Relaxed structures: R-3m LiPb(10-11) on C2221 Y3TaO7(010)

9 cells of LiPb(10-11) on 2 of Y3TaO7(010), with [01-1-1] along [101]; the film is strained by −0.4% and −0.5% in the plane and +0.7% along its normal. The learned potential PET-MAD placed the film on the substrate, for up to three pairs of terminations. DFT then relaxed up to 6 Å on each side of the interface, with the rest of the substrate held and the rest of the film rigid, and the same atoms of each slab alone.

The interface (36 Li, 112 O, 36 Pb, 16 Ta and 48 Y atoms), relaxed in r2SCAN+rVV10:
248
Lattice="7.4245 7.4513 0 -7.4245 7.4513 0 0 0 50.4" pbc="T T F"
O -5.568 7.445 7.357
O 1.857 7.445 7.357
Y -5.608 5.825 8.639
Y 1.816 5.825 8.639
Y -5.526 9.065 8.636
Y 1.898 9.065 8.636
O 1.857 3.72 9.385
O 1.857 11.171 9.385
O -0.113 1.581 9.645
O -3.597 5.861 9.65
O 3.827 5.861 9.65
O -0.113 9.033 9.645
O -0.17 5.867 9.692
O -3.54 9.025 9.684
O 3.884 9.025 9.684
O -0.17 13.319 9.692
O -5.568 7.448 10.261
O 1.857 7.448 10.261
Ta -0.052 7.423 10.823
Ta 7.372 7.423 10.823
Ta -3.655 7.476 10.823
Ta 3.769 7.476 10.823
Y 0.109 3.518 10.906
Y -3.824 3.925 10.912
Y 3.6 3.925 10.912
Y 0.109 10.969 10.906
O -1.855 7.449 11.592
O 5.569 7.449 11.592
O -1.856 3.727 12.001
O -1.856 11.178 12.001
O 0.178 1.525 12.197
O -3.893 5.932 12.202
O 3.531 5.932 12.202
O 0.178 8.976 12.197
O 1.853 3.727 12.265
O 0.297 6.171 12.294
O -4.004 8.746 12.285
O 3.42 8.746 12.285
O 1.853 11.178 12.265
O 0.297 13.622 12.294
Y -1.806 5.725 13.298
Y 5.618 5.725 13.298
Y -1.903 9.178 13.299
Y 5.521 9.178 13.299
Y 1.804 1.944 13.665
Y 1.91 5.505 13.67
Y 1.804 9.396 13.665
Y 1.91 12.957 13.67
O -1.856 7.451 14.666
O 5.568 7.451 14.666
O -0.308 2.353 14.784
O -3.405 5.098 14.784
O 4.02 5.098 14.784
O -0.188 5.249 14.831
O -5.568 7.451 14.768
O 1.856 7.451 14.768
O -3.524 9.653 14.831
O 3.9 9.653 14.831
O -0.308 9.805 14.784
O -0.188 12.701 14.831
O 1.856 3.726 15.414
O 1.856 11.177 15.414
Ta -3.712 3.733 16.119
Ta 0 3.718 16.119
Ta 3.712 3.733 16.119
Y 0 7.256 16.119
Y -3.712 7.646 16.119
Y 3.712 7.646 16.119
Ta 0 11.169 16.119
Y 0 14.708 16.119
O -1.856 3.726 16.823
O -1.856 11.177 16.823
O 0.188 5.249 17.407
O -3.9 9.653 17.407
O 3.524 9.653 17.407
O 0.188 12.701 17.407
O 0.308 2.353 17.454
O -4.02 5.098 17.454
O 3.405 5.098 17.454
O -1.856 7.451 17.47
O 5.568 7.451 17.47
O 0.308 9.805 17.454
O -5.568 7.451 17.571
O 1.856 7.451 17.571
Y -1.802 1.991 18.552
Y -1.91 5.46 18.552
Y -1.802 9.442 18.552
Y -1.91 12.912 18.552
Y -5.622 5.716 18.92
Y 1.802 5.716 18.92
Y -5.515 9.186 18.92
Y 1.91 9.186 18.92
O -1.856 3.726 19.9
O -1.856 11.177 19.9
O 1.856 3.726 20.001
O -0.308 6.079 20.017
O -3.405 8.824 20.017
O 4.02 8.824 20.017
O 1.856 11.177 20.001
O -0.308 13.53 20.017
O -0.188 1.524 20.064
O -3.524 5.928 20.064
O 3.9 5.928 20.064
O -0.188 8.975 20.064
O -5.568 7.451 20.648
O 1.856 7.451 20.648
Y 0 3.531 21.352
Y -3.712 3.921 21.352
Y 3.712 3.921 21.352
Ta 0 7.444 21.352
Ta -3.712 7.459 21.352
Ta 3.712 7.459 21.352
Y 0 10.982 21.352
Ta 0 14.895 21.352
O -1.856 7.451 22.057
O 5.568 7.451 22.057
O 0.188 1.524 22.64
O -3.9 5.928 22.64
O 3.524 5.928 22.64
O 0.188 8.975 22.64
O -1.856 3.726 22.703
O 0.308 6.079 22.687
O -4.02 8.824 22.687
O 3.405 8.824 22.687
O -1.856 11.177 22.703
O 0.308 13.53 22.687
O 1.856 3.726 22.805
O 1.856 11.177 22.805
Y 5.613 5.673 23.749
Y -1.83 5.679 23.783
Y -1.885 9.236 23.768
Y 5.516 9.229 23.792
Y 1.828 2.018 24.172
Y 1.89 5.445 24.165
Y 1.789 9.448 24.191
Y 1.925 12.901 24.179
O 5.537 7.437 25.032
O -1.836 7.463 25.102
O 3.968 5.156 25.209
O -3.491 9.753 25.244
O -0.311 9.904 25.235
O -0.2 2.16 25.343
O -3.426 5.088 25.287
O -0.225 5.172 25.271
O 3.855 9.616 25.255
O -0.171 12.762 25.274
O 1.78 7.419 25.425
O -5.488 7.471 25.382
O 1.852 11.192 25.848
O 1.849 3.753 25.928
Y -0.103 14.784 26.346
Y 3.814 7.523 26.423
Y -0.166 7.044 26.529
Y -3.555 7.84 26.458
Ta 0.033 11.207 26.639
Ta 3.67 11.154 26.642
Ta 0.015 3.64 26.714
Ta 3.679 3.854 26.687
O -1.897 3.499 27.031
O -1.825 11.295 27.191
O 5.635 7.518 27.73
O 3.577 5.402 27.795
O 3.422 9.508 27.827
O -3.774 9.695 27.818
O -0.032 5.219 27.918
O -1.885 7.463 27.877
O 0.268 12.837 27.863
O 0.286 9.818 27.956
O 0.252 2.389 28.091
O -3.967 5.015 28.061
Y 5.459 9.399 28.861
Y -1.796 9.493 28.929
Y -1.806 13.059 28.872
Li 1.889 9.467 29.012
Li 1.809 12.718 29.051
Y -2.061 5.609 29.197
Li 0.36 3.872 29.583
O -1.534 3.727 29.926
O -1.795 11.303 30.05
Li 4.489 4.563 31.343
Li -0.474 10.837 31.255
Li -0.199 0.462 31.545
Li -2.341 3.114 31.451
Li 2.33 2.486 31.564
Pb 4.346 7.615 31.601
Li -3.045 7.78 31.587
Pb -0.208 7.839 31.745
Pb 2.253 10.367 31.966
Pb 1.802 5.311 32.073
Pb -2.787 5.342 32.854
Pb -5.308 7.551 33.046
Pb -0.364 12.859 33.01
Pb -0.179 2.971 33.061
Pb -2.641 10.1 33.154
Li 2.18 7.79 33.939
Li 4.309 5.594 34.108
Li 0.061 10.013 34.161
Li 4.451 9.996 34.186
Li -0.15 5.651 34.267
Li 6.936 7.845 34.493
Li 2.188 12.47 34.463
Li 2.23 2.876 34.55
Li -2.659 7.67 34.551
Pb -0.291 2.792 36.219
Pb -2.766 5.276 36.219
Pb 2.184 5.276 36.219
Pb -5.24 7.759 36.219
Pb -0.291 7.759 36.219
Pb 4.659 7.759 36.219
Pb -2.766 10.243 36.219
Pb 2.184 10.243 36.219
Pb -0.291 12.727 36.219
Li -0.291 0.315 37.992
Li -2.766 2.799 37.992
Li 2.184 2.799 37.992
Li -5.24 5.282 37.992
Li -0.291 5.282 37.992
Li 4.659 5.282 37.992
Li -2.766 7.766 37.992
Li 2.184 7.766 37.992
Li -0.291 10.25 37.992
Pb -0.292 2.801 39.743
Pb -2.767 5.285 39.743
Pb 2.183 5.285 39.743
Pb -5.242 7.769 39.743
Pb -0.292 7.769 39.743
Pb 4.657 7.769 39.743
Pb -2.767 10.252 39.743
Pb 2.182 10.253 39.743
Pb -0.292 12.736 39.743
Li -0.294 0.319 41.358
Li -2.769 2.803 41.358
Li 2.18 2.803 41.358
Li -5.244 5.287 41.358
Li -0.294 5.287 41.358
Li 4.655 5.287 41.358
Li -2.769 7.771 41.358
Li 2.18 7.771 41.358
Li -0.294 10.254 41.358
Pb -0.302 2.803 43.109
Pb -2.776 5.286 43.109
Pb 2.173 5.286 43.109
Pb -5.251 7.77 43.109
Pb -0.302 7.77 43.109
Pb 4.648 7.77 43.109
Pb -2.776 10.254 43.109
Pb 2.173 10.254 43.109
Pb -0.302 12.738 43.109

The strained slab of R-3m LiPb(10-11) alone (36 Li and 36 Pb atoms), relaxed in r2SCAN+rVV10:
72
Lattice="7.4245 7.4513 0 -7.4245 7.4513 0 0 0 25.6" pbc="T T F"
Li -0.31 0.326 6.783
Li -2.785 2.809 6.783
Li 2.165 2.809 6.783
Li -5.259 5.293 6.783
Li -0.31 5.293 6.783
Li 4.64 5.293 6.783
Li -2.784 7.777 6.783
Li 2.165 7.777 6.783
Li -0.31 10.261 6.783
Pb -0.31 2.81 8.338
Pb -2.785 5.293 8.338
Pb 2.165 5.293 8.338
Pb -5.26 7.777 8.338
Pb -0.31 7.777 8.338
Pb 4.64 7.777 8.338
Pb -2.785 10.261 8.338
Pb 2.165 10.261 8.338
Pb -0.31 12.745 8.338
Li -0.309 0.325 10.074
Li -2.784 2.809 10.074
Li 2.166 2.809 10.074
Li -5.259 5.293 10.074
Li -0.309 5.293 10.074
Li 4.64 5.293 10.074
Li -2.784 7.776 10.074
Li 2.166 7.776 10.074
Li -0.309 10.26 10.074
Pb -0.311 2.808 11.844
Pb -2.786 5.292 11.844
Pb 2.164 5.292 11.844
Pb -5.26 7.776 11.844
Pb -0.311 7.776 11.844
Pb 4.639 7.776 11.844
Pb -2.786 10.259 11.844
Pb 2.164 10.26 11.844
Pb -0.311 12.743 11.844
Li -0.311 0.331 13.618
Li -2.786 2.815 13.618
Li 2.164 2.815 13.618
Li -5.26 5.299 13.618
Li -0.311 5.299 13.618
Li 4.639 5.299 13.618
Li -2.786 7.782 13.618
Li 2.164 7.782 13.618
Li -0.311 10.266 13.618
Pb -0.312 2.818 15.368
Pb -2.787 5.301 15.368
Pb 2.163 5.301 15.368
Pb -5.262 7.785 15.368
Pb -0.312 7.785 15.368
Pb 4.637 7.785 15.368
Pb -2.787 10.269 15.368
Pb 2.163 10.269 15.368
Pb -0.312 12.753 15.368
Li -0.314 0.336 16.983
Li -2.789 2.82 16.983
Li 2.161 2.82 16.983
Li -5.264 5.303 16.983
Li -0.314 5.303 16.983
Li 4.635 5.303 16.983
Li -2.789 7.787 16.983
Li 2.16 7.787 16.983
Li -0.314 10.271 16.983
Pb -0.322 2.819 18.734
Pb -2.796 5.303 18.734
Pb 2.153 5.303 18.734
Pb -5.271 7.787 18.734
Pb -0.322 7.787 18.734
Pb 4.628 7.787 18.734
Pb -2.796 10.27 18.734
Pb 2.153 10.27 18.734
Pb -0.321 12.754 18.734

The interface (36 Li, 112 O, 36 Pb, 16 Ta and 48 Y atoms), relaxed in r2SCAN+rVV10:
248
Lattice="7.4245 7.4513 0 -7.4245 7.4513 0 0 0 50.4" pbc="T T F"
O -5.568 7.445 7.018
O 1.857 7.445 7.018
Y -5.608 5.825 8.3
Y 1.816 5.825 8.3
Y -5.526 9.065 8.297
Y 1.898 9.065 8.297
O 1.857 3.72 9.046
O 1.857 11.171 9.046
O -0.113 1.581 9.305
O -3.597 5.861 9.31
O 3.827 5.861 9.31
O -3.54 9.025 9.345
O -0.113 9.033 9.305
O 3.884 9.025 9.345
O -0.17 5.867 9.353
O -0.17 13.319 9.353
O -5.568 7.448 9.921
O 1.857 7.448 9.921
Ta -0.052 7.423 10.484
Ta 7.372 7.423 10.484
Ta -3.655 7.476 10.484
Ta 3.769 7.476 10.484
Y 0.109 3.518 10.567
Y -3.824 3.925 10.572
Y 3.6 3.925 10.572
Y 0.109 10.969 10.567
O -1.855 7.449 11.253
O 5.569 7.449 11.253
O -1.856 3.727 11.662
O -1.856 11.178 11.662
O 0.178 1.525 11.858
O 1.853 3.727 11.925
O -3.893 5.932 11.863
O 3.531 5.932 11.863
O -4.004 8.746 11.945
O 3.42 8.746 11.945
O 0.178 8.976 11.858
O 1.853 11.178 11.925
O 0.297 6.171 11.955
O 0.297 13.622 11.955
Y -1.806 5.725 12.959
Y 5.618 5.725 12.959
Y -1.903 9.178 12.96
Y 5.521 9.178 12.96
Y 1.804 1.944 13.326
Y 1.91 5.505 13.33
Y 1.804 9.396 13.326
Y 1.91 12.957 13.33
O -1.856 7.451 14.327
O 5.568 7.451 14.327
O -0.308 2.353 14.445
O -3.405 5.098 14.445
O 4.02 5.098 14.445
O -5.568 7.451 14.429
O 1.856 7.451 14.429
O -0.308 9.805 14.445
O -0.188 5.249 14.492
O -3.524 9.653 14.492
O 3.9 9.653 14.492
O -0.188 12.701 14.492
O 1.856 3.726 15.075
O 1.856 11.177 15.075
Ta -3.712 3.733 15.78
Ta 0 3.718 15.78
Ta 3.712 3.733 15.78
Y 0 7.256 15.78
Y -3.712 7.646 15.78
Y 3.712 7.646 15.78
Ta 0 11.169 15.78
Y 0 14.708 15.78
O -1.856 3.726 16.484
O -1.856 11.177 16.484
O 0.308 2.353 17.115
O -4.02 5.098 17.115
O 3.405 5.098 17.115
O 0.188 5.249 17.068
O -1.856 7.451 17.131
O 5.568 7.451 17.131
O -3.9 9.653 17.068
O 3.524 9.653 17.068
O 0.308 9.805 17.115
O 0.188 12.701 17.068
O -5.568 7.451 17.232
O 1.856 7.451 17.232
Y -1.802 1.991 18.212
Y -1.91 5.46 18.212
Y -1.802 9.442 18.212
Y -1.91 12.912 18.212
Y -5.622 5.716 18.58
Y 1.802 5.716 18.58
Y -5.515 9.186 18.58
Y 1.91 9.186 18.58
O -1.856 3.726 19.56
O -1.856 11.177 19.56
O -0.188 1.524 19.725
O 1.856 3.726 19.662
O -3.524 5.928 19.725
O 3.9 5.928 19.725
O -0.308 6.079 19.678
O -3.405 8.824 19.678
O 4.02 8.824 19.678
O -0.188 8.975 19.725
O 1.856 11.177 19.662
O -0.308 13.53 19.678
O -5.568 7.451 20.309
O 1.856 7.451 20.309
Y 0 3.531 21.013
Y -3.712 3.921 21.013
Y 3.712 3.921 21.013
Ta 0 7.444 21.013
Ta -3.712 7.459 21.013
Ta 3.712 7.459 21.013
Y 0 10.982 21.013
Ta 0 14.895 21.013
O -1.856 7.451 21.718
O 5.568 7.451 21.718
O 0.188 1.524 22.301
O -3.9 5.928 22.301
O 3.524 5.928 22.301
O 0.308 6.079 22.348
O -4.02 8.824 22.348
O 3.405 8.824 22.348
O 0.188 8.975 22.301
O 0.308 13.53 22.348
O -1.856 3.726 22.364
O -1.856 11.177 22.364
O 1.856 3.726 22.466
O 1.856 11.177 22.466
Y -1.803 5.672 23.438
Y 5.621 5.673 23.431
Y -1.913 9.227 23.435
Y 5.519 9.231 23.44
Y 1.799 2.011 23.835
Y 1.907 5.45 23.835
Y 1.805 9.454 23.834
Y 1.914 12.887 23.831
O -3.407 4.984 24.835
O 5.577 7.447 24.793
O -1.871 7.45 24.8
O -0.303 2.443 24.864
O 4.019 5.029 24.862
O -0.179 5.258 24.924
O -3.534 9.667 24.924
O 3.895 9.651 24.922
O -0.304 9.87 24.853
O -0.185 12.673 24.921
O -5.571 7.445 25.076
O 1.859 7.453 25.084
O 1.858 3.741 25.576
O 1.854 11.162 25.586
Y -0.11 14.626 26.146
Y -0.12 7.243 26.163
Y -3.608 7.689 26.163
Y 3.833 7.683 26.158
Ta 0.039 3.718 26.322
Ta 3.675 3.762 26.319
Ta 0.036 11.124 26.327
Ta 3.678 11.197 26.32
O -1.854 3.732 26.912
O -1.857 11.169 26.917
O -3.892 5.296 27.448
O 0.197 2.223 27.505
O 0.075 5.343 27.487
O 3.549 5.274 27.492
O -3.811 9.585 27.486
O 0.16 9.581 27.462
O 3.634 9.565 27.477
O 0.101 12.758 27.478
O 5.587 7.445 27.587
O -1.871 7.452 27.59
Y -1.775 2.008 28.499
Y -1.919 5.445 28.507
Y -1.832 9.452 28.512
Y -1.898 12.889 28.517
O -2.134 3.708 29.774
O -1.582 11.172 29.782
Pb -5.579 6.183 31.063
Pb 1.866 3.558 31.248
Pb 1.834 8.366 31.181
Pb -0.568 0.811 31.431
Pb -3.182 8.294 31.424
Pb -0.497 6.196 31.493
Pb 4.169 6.192 31.512
Pb -0.177 11.012 31.486
Pb 3.86 10.992 31.454
Li -0.703 3.504 33.049
Li -3.022 10.961 33.079
Li -3.147 5.99 33.23
Li -5.584 8.438 33.177
Li 1.835 6.098 33.271
Li 4.3 8.549 33.255
Li -0.621 8.55 33.253
Li -0.598 13.441 33.252
Li 1.853 11.038 33.506
Pb 1.842 3.535 34.656
Pb -0.622 1.04 34.848
Pb -0.646 6.03 34.844
Pb -3.118 8.485 34.848
Pb -3.064 3.546 34.899
Pb 4.323 6.035 34.855
Pb -5.578 6.066 34.912
Pb 1.841 8.516 34.91
Pb -0.66 10.994 34.913
Li -0.631 3.546 36.594
Li -3.106 6.03 36.594
Li 1.843 6.03 36.594
Li -5.581 8.514 36.594
Li -0.631 8.514 36.594
Li 4.318 8.514 36.594
Li -3.106 10.998 36.594
Li 1.843 10.998 36.594
Li -0.631 13.482 36.594
Pb -0.631 1.069 38.367
Pb -3.106 3.553 38.367
Pb 1.843 3.553 38.367
Pb -5.581 6.037 38.367
Pb -0.631 6.037 38.367
Pb 4.318 6.037 38.367
Pb -3.106 8.521 38.367
Pb 1.843 8.521 38.367
Pb -0.631 11.005 38.367
Li -0.627 3.56 40.11
Li -3.102 6.044 40.11
Li 1.848 6.044 40.11
Li -5.577 8.528 40.11
Li -0.627 8.528 40.11
Li 4.322 8.528 40.11
Li -3.102 11.012 40.11
Li 1.848 11.012 40.11
Li -0.627 13.495 40.11
Pb -0.631 1.079 41.864
Pb -3.106 3.563 41.864
Pb 1.844 3.563 41.864
Pb -5.581 6.047 41.864
Pb -0.631 6.047 41.864
Pb 4.318 6.047 41.864
Pb -3.106 8.53 41.864
Pb 1.844 8.53 41.864
Pb -0.631 11.014 41.864
Li -0.631 3.562 43.361
Li -3.106 6.046 43.361
Li 1.844 6.046 43.361
Li -5.581 8.53 43.361
Li -0.631 8.53 43.361
Li 4.319 8.53 43.361
Li -3.106 11.013 43.361
Li 1.844 11.013 43.361
Li -0.631 13.497 43.361

The strained slab of R-3m LiPb(10-11) alone (36 Li and 36 Pb atoms), relaxed in r2SCAN+rVV10:
72
Lattice="7.4245 7.4513 0 -7.4245 7.4513 0 0 0 25.6" pbc="T T F"
Pb -0.633 1.039 6.799
Pb -3.108 3.523 6.799
Pb 1.841 3.523 6.799
Pb -5.583 6.007 6.799
Pb -0.633 6.007 6.799
Pb 4.316 6.007 6.799
Pb -3.108 8.491 6.799
Pb 1.841 8.491 6.799
Pb -0.634 10.974 6.799
Li -0.632 3.523 8.593
Li -3.106 6.006 8.593
Li 1.843 6.006 8.593
Li -5.581 8.49 8.593
Li -0.632 8.49 8.593
Li 4.318 8.49 8.593
Li -3.106 10.974 8.593
Li 1.843 10.974 8.593
Li -0.632 13.458 8.593
Pb -0.63 1.038 10.197
Pb -3.105 3.522 10.197
Pb 1.845 3.522 10.197
Pb -5.58 6.006 10.197
Pb -0.63 6.006 10.197
Pb 4.319 6.006 10.197
Pb -3.105 8.49 10.197
Pb 1.845 8.49 10.197
Pb -0.63 10.973 10.197
Li -0.628 3.523 11.975
Li -3.102 6.007 11.975
Li 1.847 6.007 11.975
Li -5.577 8.491 11.975
Li -0.628 8.491 11.975
Li 4.322 8.491 11.975
Li -3.102 10.974 11.975
Li 1.847 10.974 11.975
Li -0.628 13.458 11.975
Pb -0.628 1.046 13.749
Pb -3.102 3.53 13.749
Pb 1.847 3.53 13.749
Pb -5.577 6.013 13.749
Pb -0.628 6.013 13.749
Pb 4.322 6.013 13.749
Pb -3.102 8.497 13.749
Pb 1.847 8.497 13.749
Pb -0.628 10.981 13.749
Li -0.623 3.537 15.492
Li -3.098 6.021 15.492
Li 1.851 6.021 15.492
Li -5.573 8.504 15.492
Li -0.623 8.504 15.492
Li 4.326 8.504 15.492
Li -3.098 10.988 15.492
Li 1.851 10.988 15.492
Li -0.623 13.472 15.492
Pb -0.627 1.056 17.245
Pb -3.102 3.539 17.245
Pb 1.847 3.539 17.245
Pb -5.577 6.023 17.245
Pb -0.627 6.023 17.245
Pb 4.322 6.023 17.245
Pb -3.102 8.507 17.245
Pb 1.847 8.507 17.245
Pb -0.627 10.991 17.245
Li -0.627 3.539 18.742
Li -3.102 6.022 18.742
Li 1.848 6.022 18.742
Li -5.577 8.506 18.742
Li -0.627 8.506 18.742
Li 4.323 8.506 18.742
Li -3.102 10.99 18.742
Li 1.848 10.99 18.742
Li -0.627 13.474 18.742
